Relaxed structures: F-43m BN(110) on Pnma Bi2S3(100)

9 cells of BN(110) on 2 of Bi2S3(100), with [1-10] along [010]; the film is strained by +4.1% and +2.5% in the plane and −0.4% along its normal. The learned potential PET-MAD placed the film on the substrate, for up to three pairs of terminations. DFT then relaxed up to 6 Å on each side of the interface, with the rest of the substrate held and the rest of the film rigid, and the same atoms of each slab alone.

The strained slab of F-43m BN(110) alone (99 B and 99 N atoms), relaxed in r2SCAN+rVV10:
198
Lattice="7.9724 0 0 0 11.1017 0 0 0 25.92" pbc="T T F"
N 1.002 1.617 6.647
N 1 5.319 6.643
N 3.658 5.315 6.646
N 6.32 5.315 6.647
N 1.001 9.018 6.641
N 3.656 9.011 6.648
N 6.32 9.014 6.638
N 3.656 1.61 6.651
N 6.32 1.613 6.651
B 2.327 0.957 6.847
B 4.989 0.962 6.847
B 7.648 0.959 6.842
B 2.328 4.663 6.841
B 4.989 4.666 6.847
B 7.648 4.661 6.843
B 2.326 8.359 6.839
B 4.989 8.364 6.838
B 7.647 8.362 6.837
B 0.999 2.628 7.821
B 3.658 2.628 7.824
B 6.317 2.627 7.824
N 2.326 3.521 7.836
N 4.99 3.526 7.847
N 7.644 3.523 7.843
B 0.997 6.327 7.821
B 3.657 6.327 7.823
B 6.317 6.327 7.822
N 2.325 7.221 7.84
N 4.987 7.225 7.839
N 7.644 7.226 7.84
B 1.001 10.025 7.818
B 3.656 10.024 7.822
B 6.315 10.022 7.817
N 2.328 10.919 7.845
N 4.985 10.921 7.845
N 7.644 10.919 7.838
B 2.329 0.77 9.169
B 4.983 0.775 9.171
B 7.645 0.773 9.167
N 1.004 1.698 9.158
N 3.654 1.698 9.165
N 6.313 1.696 9.162
B 2.324 4.472 9.165
B 4.985 4.477 9.175
B 7.644 4.473 9.172
N 0.997 5.4 9.161
N 3.655 5.397 9.164
N 6.316 5.396 9.16
B 2.326 8.172 9.169
B 4.986 8.173 9.17
B 7.643 8.177 9.171
N 1.001 9.1 9.159
N 3.656 9.095 9.162
N 6.312 9.099 9.163
B 1.003 2.616 10.421
B 3.66 2.616 10.421
B 6.318 2.616 10.421
N 2.331 3.543 10.421
N 4.988 3.543 10.421
N 7.646 3.543 10.421
B 1.003 6.317 10.421
B 3.66 6.317 10.421
B 6.318 6.317 10.421
N 2.331 7.244 10.421
N 4.988 7.244 10.421
N 7.646 7.244 10.421
B 1.003 10.018 10.421
B 3.66 10.018 10.421
B 6.318 10.018 10.421
N 2.331 10.944 10.421
N 4.988 10.944 10.421
N 7.646 10.944 10.421
B 2.331 0.766 11.692
B 4.989 0.766 11.692
B 7.646 0.766 11.692
N 1.002 1.693 11.692
N 3.66 1.693 11.692
N 6.317 1.693 11.692
B 2.331 4.467 11.692
B 4.989 4.467 11.692
B 7.646 4.467 11.692
N 1.002 5.393 11.692
N 3.66 5.393 11.692
N 6.317 5.393 11.692
B 2.331 8.167 11.692
B 4.989 8.167 11.692
B 7.646 8.167 11.692
N 1.002 9.094 11.692
N 3.66 9.094 11.692
N 6.317 9.094 11.692
B 1.003 2.616 12.963
B 3.66 2.616 12.963
B 6.318 2.616 12.963
N 2.331 3.543 12.963
N 4.988 3.543 12.963
N 7.646 3.543 12.963
B 1.003 6.317 12.963
B 3.66 6.317 12.963
B 6.318 6.317 12.963
N 2.331 7.244 12.963
N 4.988 7.244 12.963
N 7.646 7.244 12.963
B 1.003 10.018 12.963
B 3.66 10.018 12.963
B 6.318 10.018 12.963
N 2.331 10.944 12.963
N 4.988 10.944 12.963
N 7.646 10.944 12.963
B 2.331 0.766 14.234
B 4.989 0.766 14.234
B 7.646 0.766 14.234
N 1.002 1.693 14.234
N 3.66 1.693 14.234
N 6.317 1.693 14.234
B 2.331 4.467 14.234
B 4.989 4.467 14.234
B 7.646 4.467 14.234
N 1.002 5.393 14.234
N 3.66 5.393 14.234
N 6.317 5.393 14.234
B 2.331 8.167 14.234
B 4.989 8.167 14.234
B 7.646 8.167 14.234
N 1.002 9.094 14.234
N 3.66 9.094 14.234
N 6.317 9.094 14.234
B 1.003 2.616 15.505
B 3.66 2.616 15.505
B 6.318 2.616 15.505
N 2.331 3.543 15.505
N 4.988 3.543 15.505
N 7.646 3.543 15.505
B 1.003 6.317 15.505
B 3.66 6.317 15.505
B 6.318 6.317 15.505
N 2.331 7.244 15.505
N 4.988 7.244 15.505
N 7.646 7.244 15.505
B 1.003 10.018 15.505
B 3.66 10.018 15.505
B 6.318 10.018 15.505
N 2.331 10.944 15.505
N 4.988 10.944 15.505
N 7.646 10.944 15.505
B 2.332 0.772 16.75
B 4.989 0.772 16.75
B 7.647 0.772 16.75
N 1.002 1.695 16.764
N 3.659 1.695 16.764
N 6.317 1.695 16.764
B 2.332 4.473 16.75
B 4.989 4.473 16.75
B 7.647 4.473 16.75
N 1.002 5.395 16.764
N 3.659 5.395 16.764
N 6.317 5.395 16.764
B 2.332 8.174 16.75
B 4.989 8.174 16.75
B 7.647 8.174 16.75
N 1.002 9.096 16.764
N 3.659 9.096 16.764
N 6.317 9.096 16.764
B 1.002 2.62 18.093
B 3.66 2.62 18.093
B 6.317 2.62 18.093
N 2.331 3.514 18.081
N 4.988 3.514 18.081
N 7.646 3.514 18.081
B 1.002 6.32 18.093
B 3.66 6.32 18.093
B 6.317 6.32 18.093
N 2.331 7.215 18.081
N 4.988 7.215 18.081
N 7.646 7.215 18.081
B 1.002 10.021 18.093
B 3.66 10.021 18.093
B 6.317 10.021 18.093
N 2.331 10.915 18.081
N 4.988 10.915 18.081
N 7.646 10.915 18.081
B 2.331 0.964 19.068
B 4.989 0.964 19.068
B 7.646 0.964 19.068
B 2.331 4.664 19.068
B 4.989 4.664 19.068
B 7.646 4.664 19.068
B 2.331 8.365 19.068
B 4.989 8.365 19.068
B 7.646 8.365 19.068
N 1.003 1.609 19.271
N 3.661 1.609 19.271
N 6.318 1.609 19.271
N 1.003 5.309 19.271
N 3.661 5.309 19.271
N 6.318 5.309 19.271
N 1.003 9.01 19.271
N 3.661 9.01 19.271
N 6.318 9.01 19.271
